Relaxed structures from a DFT study of Si on Zn's site in Zn2SnO4 (P4122)

They can include metastable forms and reference structures, such as a clean host or a free molecule. Learned potentials proposed many of the starting structures, and made any amorphous part.

A periodic cell (O64SiSn16Zn31, charge +1, net moment 1 μB), relaxed in DD-RSH-CAM:
112
Lattice="6.133 6.133 -8.6148 6.133 -6.133 -8.6148 -6.133 6.133 -8.6148" pbc="T T T"
Zn 4.718 6.099 -23.692
O 6.04 4.564 -23.628
O 4.54 3.208 -21.635
O 4.564 6.039 -21.598
O 7.708 3.29 -21.455
Zn 6.099 4.717 -21.534
Zn 4.575 7.67 -20.456
O 2.934 4.539 -19.487
Sn 7.593 3.071 -19.394
O 6.229 4.566 -19.45
O 2.921 1.59 -19.257
O 6.228 1.582 -19.332
O 9.076 1.612 -19.28
O 2.929 7.725 -19.28
Zn 4.565 4.595 -18.303
O 1.526 0.095 -17.271
O 7.716 0.095 -17.281
O 1.544 2.92 -17.334
O 7.745 2.944 -17.332
O 1.579 6.221 -17.282
O 1.592 9.062 -17.332
O 10.699 0.095 -17.162
Sn 2.999 1.443 -17.208
Zn 6.116 1.401 -17.242
Sn 9.204 1.46 -17.219
O 4.557 6.218 -17.174
Zn 0.004 7.527 -17.227
Sn 3.067 7.58 -17.231
O 4.509 0.107 -17.127
O 4.467 2.897 -17.059
Zn 1.54 4.592 -16.164
Zn 1.536 10.708 -16.156
O 9.424 1.575 -15.158
O 3.199 7.726 -15.177
Zn 4.824 -0.061 -15.093
O 6.004 1.575 -15.122
Zn -1.41 6.138 -15.078
Zn 4.755 6.142 -15.082
O -0.09 7.709 -15.119
Sn -1.448 9.194 -15.071
O 3.214 -1.574 -14.993
O 9.342 -1.593 -14.977
O 2.879 1.662 -15.039
Sn -1.402 3.071 -15.034
Sn 4.692 3.091 -15.047
O 3.199 4.535 -14.975
O -0.068 4.561 -14.987
O 6.051 4.555 -15.018
O 0.156 1.632 -14.85
Zn 7.69 1.548 -13.981
Si 1.571 1.569 -13.998
Zn 1.548 7.689 -14.017
O 1.633 0.157 -13.142
O 4.521 -2.906 -13.032
Sn 3.071 -1.403 -12.964
O 4.561 -0.07 -13.009
O 1.663 2.878 -12.957
O -1.573 3.214 -13.003
O 4.536 3.199 -13.022
Sn 3.091 4.69 -12.95
O -1.611 6.072 -12.968
O 4.554 6.05 -12.98
Zn 6.138 -1.41 -12.919
Sn 9.194 -1.449 -12.926
O 7.71 -0.089 -12.878
Zn -0.061 4.823 -12.904
Zn 6.142 4.755 -12.916
O 1.576 6.002 -12.877
O 7.728 -2.927 -12.822
O 7.726 3.199 -12.821
Zn 4.593 1.54 -11.834
Zn -1.569 7.7 -11.833
O 2.895 -1.519 -10.916
O -3.204 4.547 -10.869
O 0.107 4.509 -10.869
O 2.897 4.466 -10.939
O 6.226 -4.553 -10.769
Sn 7.588 -3.061 -10.779
O 6.217 -1.581 -10.825
Zn 7.527 0.003 -10.77
Sn 1.442 2.999 -10.789
Sn 7.58 3.066 -10.767
O 6.218 4.558 -10.824
Zn 1.401 6.116 -10.756
O 0.096 1.526 -10.727
O 2.92 1.545 -10.663
O 6.221 1.578 -10.715
Zn 1.394 -0.033 -10.641
Zn 4.601 -1.533 -9.691
Zn -1.557 4.576 -9.691
Zn 4.596 4.566 -9.694
Zn 6.099 -4.74 -8.744
O 1.591 2.922 -8.74
O 1.581 0.094 -8.616
O 4.552 0.084 -8.557
Zn -0.002 1.406 -8.589
Sn 3.072 1.456 -8.603
O 4.615 -3.238 -8.467
O -1.585 2.929 -8.514
O 4.54 2.934 -8.511
Zn 1.567 -1.547 -7.506
Zn 1.568 4.565 -7.55
O 3.206 1.595 -6.561
O -0.09 1.58 -6.503
Sn -1.452 3.059 -6.461
O 3.228 -1.611 -6.351
O -0.062 4.522 -6.415
Zn 1.552 1.552 -5.384
Sn 3.059 -1.453 -4.307
O 1.581 -0.09 -4.265
Zn -1.547 1.567 -3.262
Zn 1.407 -0.002 -2.179
